Relaxed crystal structures

Cr5SBr8 (C2/m), relaxed in r2SCAN:
{"group": "C2/m", "cell": {"a": 19.742, "b": 3.612, "c": 12.933, "beta": 125.36}, "sites": [["S", "2a", 0, 0, 0], ["Cr", "2d", 0, 0.5, 0.5], ["Cr", "4i", 0.6016, 0, 0.0607], ["Cr", "4i", 0.0521, 0, 0.2671], ["Br", "4i", 0.2047, 0, 0.1077], ["Br", "4i", 0.4479, 0, 0.2222], ["Br", "4i", 0.6586, 0, 0.3298], ["Br", "4i", 0.8957, 0, 0.4495]]}

Cr5TeI8 (C2/m), relaxed in r2SCAN:
{"group": "C2/m", "cell": {"a": 21.493, "b": 3.945, "c": 13.848, "beta": 124.74}, "sites": [["Te", "2a", 0, 0, 0], ["Cr", "2d", 0, 0.5, 0.5], ["Cr", "4i", 0.6097, 0, 0.0671], ["Cr", "4i", 0.0511, 0, 0.2643], ["I", "4i", 0.2097, 0, 0.1083], ["I", "4i", 0.4495, 0, 0.2241], ["I", "4i", 0.6572, 0, 0.3285], ["I", "4i", 0.8964, 0, 0.4474]]}

LiCr5S8 (P-1), relaxed in r2SCAN:
{"group": "P-1", "cell": {"a": 6.907, "b": 6.895, "c": 6.617, "alpha": 105.49, "beta": 59.21, "gamma": 120.27}, "sites": [["Li", "1c", 0, 0.5, 0], ["Cr", "1a", 0, 0, 0], ["Cr", "2i", 0.7314, -0.0083, 0.5217], ["Cr", "2i", 0.7201, 0.4895, 0.5124], ["S", "2i", 0.0223, 0.3233, 0.2764], ["S", "2i", 0.5377, 0.3335, 0.2538], ["S", "2i", 0.0206, 0.8319, 0.266], ["S", "2i", 0.5501, 0.8397, 0.2536]]}

NaCr5S8 (P2/m), relaxed in r2SCAN:
{"group": "P2/m", "cell": {"a": 6.029, "b": 3.49, "c": 12.415, "beta": 98.26}, "sites": [["Na", "1g", 0.5, 0, 0.5], ["Cr", "1a", 0, 0, 0], ["Cr", "2m", 0.0739, 0, 0.2357], ["Cr", "2n", 0.5534, 0.5, 0.2218], ["S", "2m", 0.3535, 0, 0.1155], ["S", "2n", 0.8702, 0.5, 0.1123], ["S", "2m", 0.7539, 0, 0.3251], ["S", "2n", 0.2678, 0.5, 0.3364]]}
